Relaxed surfaces of CaSnSe2 (R-3m)

Miller indices refer to the conventional cell with roughly a = 4.2 Å, c = 20.6 Å. A slab's termination, or an adsorbate's site, needn't be the most stable one. Unless it was free, the lattice is the bulk crystal's, which may come from another functional.

A (0001) slab (4 Ca, 8 Se and 4 Sn atoms), relaxed in r2SCAN+rVV10:
16
Lattice="4.2124 0 0 0 7.2962 0 0 0 28.9638" pbc="T T F"
Sn 0 0.226 7.898
Se 2.106 6.206 9.233
Se 0 2.373 9.374
Ca 0 4.838 10.94
Ca 2.106 1.252 11.029
Se 2.106 3.725 12.656
Se 0 7.22 12.686
Sn 2.106 6.056 14.385
Sn 0 2.457 14.579
Se 2.106 1.292 16.278
Se 0 4.787 16.308
Ca 0 7.26 17.935
Ca 2.106 3.674 18.024
Se 2.106 6.139 19.589
Se 0 2.306 19.731
Sn 2.106 0.99 21.066

A (0001) slab (2 Ca, 4 Se and 2 Sn atoms), relaxed in r2SCAN+rVV10 with the first 4 atoms held:
8
Lattice="4.2124 0 0 -2.1062 3.6481 0 0 0 27.1659" pbc="T T F"
Ca 2.106 1.216 10.996
Se 0 0 12.684
Sn 0 2.432 14.482
Se 2.106 1.216 16.28
Sn 0 0 7.663
Se 0 2.432 9.103
Ca 0 0 18.131
Se 0 2.432 19.682

A (0001) slab (2 Ca, 4 Se and 2 Sn atoms), relaxed in r2SCAN+rVV10 with the first 4 atoms held:
8
Lattice="4.2124 0 0 -2.1062 3.6481 0 0 0 27.1659" pbc="T T F"
Ca 2.106 1.216 10.996
Se 0 0 12.684
Sn 0 2.432 14.482
Se 2.106 1.216 16.28
Sn 0 0 7.449
Se 0 2.432 9.142
Ca 0 0 18.149
Se 0 2.432 19.644

A (10-14) slab (5 Ca, 10 Se and 5 Sn atoms), relaxed in r2SCAN+rVV10:
20
Lattice="4.2124 0 0 0 8.501 0 0 0 27.0504" pbc="T T F"
Se 0 8.479 7.547
Sn 2.106 2.061 7.601
Se 0 4.388 7.594
Ca 2.106 6.416 7.651
Se 2.106 2.071 10.377
Sn 0 4.329 10.383
Ca 0 0.007 10.476
Se 2.106 6.419 10.514
Se 0 0.03 13.393
Ca 2.106 2.087 13.525
Sn 2.106 6.338 13.525
Se 0 4.145 13.657
Se 2.106 6.256 16.537
Ca 0 4.168 16.574
Se 2.106 2.103 16.673
Sn 0 8.347 16.668
Sn 2.106 2.114 19.449
Ca 2.106 6.26 19.399
Se 0 4.197 19.503
Se 0 8.288 19.456

A (10-17) slab (14 Ca, 28 Se and 14 Sn atoms), relaxed in r2SCAN+rVV10:
56
Lattice="8.4249 0 0 -2.1062 11.003 0 0 0 31.201" pbc="T T F"
Sn -0.01 6.228 7.746
Se 6.436 4.467 8.148
Se 2.003 4.512 8.155
Ca 4.211 2.682 8.749
Ca 0.027 2.543 8.816
Se 2.195 0.632 9.273
Se 6.277 0.584 9.297
Sn 2.153 9.56 9.85
Sn 6.171 9.374 9.907
Se -0.024 7.293 10.371
Se 4.232 7.426 10.448
Ca 2.136 5.384 10.931
Ca 6.29 5.364 10.932
Se 4.221 3.367 11.524
Se -0.004 3.35 11.579
Sn 2.121 1.303 11.967
Sn 6.321 1.34 12.035
Se 2.092 10.109 12.575
Se 6.332 10.115 12.575
Ca 0 8.108 13.225
Ca 4.213 8.132 13.24
Se 2.104 6.117 13.809
Se 6.321 6.126 13.834
Sn 0.014 4.047 14.516
Sn 4.198 4.052 14.549
Se 2.108 2.005 15.214
Se 6.32 1.986 15.17
Ca 0.006 -0.001 15.605
Ca 4.207 0.001 15.596
Se -0.001 8.998 15.987
Se 4.211 9.017 16.031
Sn 2.092 6.956 16.685
Sn 6.333 6.951 16.652
Se 0.002 4.886 17.392
Se 4.21 4.877 17.367
Ca 2.106 2.895 17.976
Ca 6.318 2.871 17.961
Se 0.014 0.894 18.626
Se 4.199 0.888 18.626
Sn -0.015 9.7 19.234
Sn 4.21 9.663 19.166
Se 2.11 7.653 19.622
Se 6.311 7.636 19.677
Ca -0.03 5.618 20.27
Ca 4.241 5.639 20.269
Se 6.299 3.577 20.753
Se 2.13 3.71 20.83
Sn 4.36 1.629 21.294
Sn -0.046 1.443 21.351
Se -0.089 10.371 21.928
Se 4.254 10.419 21.904
Ca 2.079 8.46 22.385
Ca 6.32 8.321 22.452
Se 0.103 6.491 23.046
Se 4.095 6.536 23.053
Sn 2.117 4.775 23.455

A (10-11) slab (8 Ca, 16 Se and 8 Sn atoms), relaxed in r2SCAN+rVV10:
32
Lattice="7.3839 0 0 2.4031 8.0749 0 0 0 29.3953" pbc="T T F"
Sn 5.292 5.045 7.727
Se 6.252 2.631 8.452
Se 7.434 6.479 8.484
Ca 7.357 0.057 9.321
Ca 1.193 4.004 9.461
Se 3.666 5.541 9.984
Se 2.411 1.453 10.176
Sn 4.918 2.824 11.019
Sn 6.169 7.038 11.026
Se 6.211 0.344 11.913
Se 7.427 4.392 12.054
Ca 1.256 1.824 12.893
Ca 2.456 5.863 12.914
Se 3.605 3.333 13.839
Se 4.785 7.357 13.851
Sn 6.139 4.761 14.64
Sn 4.85 0.759 14.755
Se 8.606 6.237 15.544
Se 7.384 2.187 15.557
Ca 2.349 3.696 16.503
Ca 3.552 7.731 16.482
Se 3.562 1.128 17.341
Se 4.778 5.176 17.483
Sn 6.07 2.696 18.376
Sn 7.223 6.556 18.37
Se 8.578 4.067 19.22
Se 9.726 8.054 19.411
Ca 2.411 1.516 19.934
Ca 3.632 5.462 20.074
Se 4.737 2.889 20.944
Se 5.958 7.116 20.911
Sn 5.697 0.475 21.668
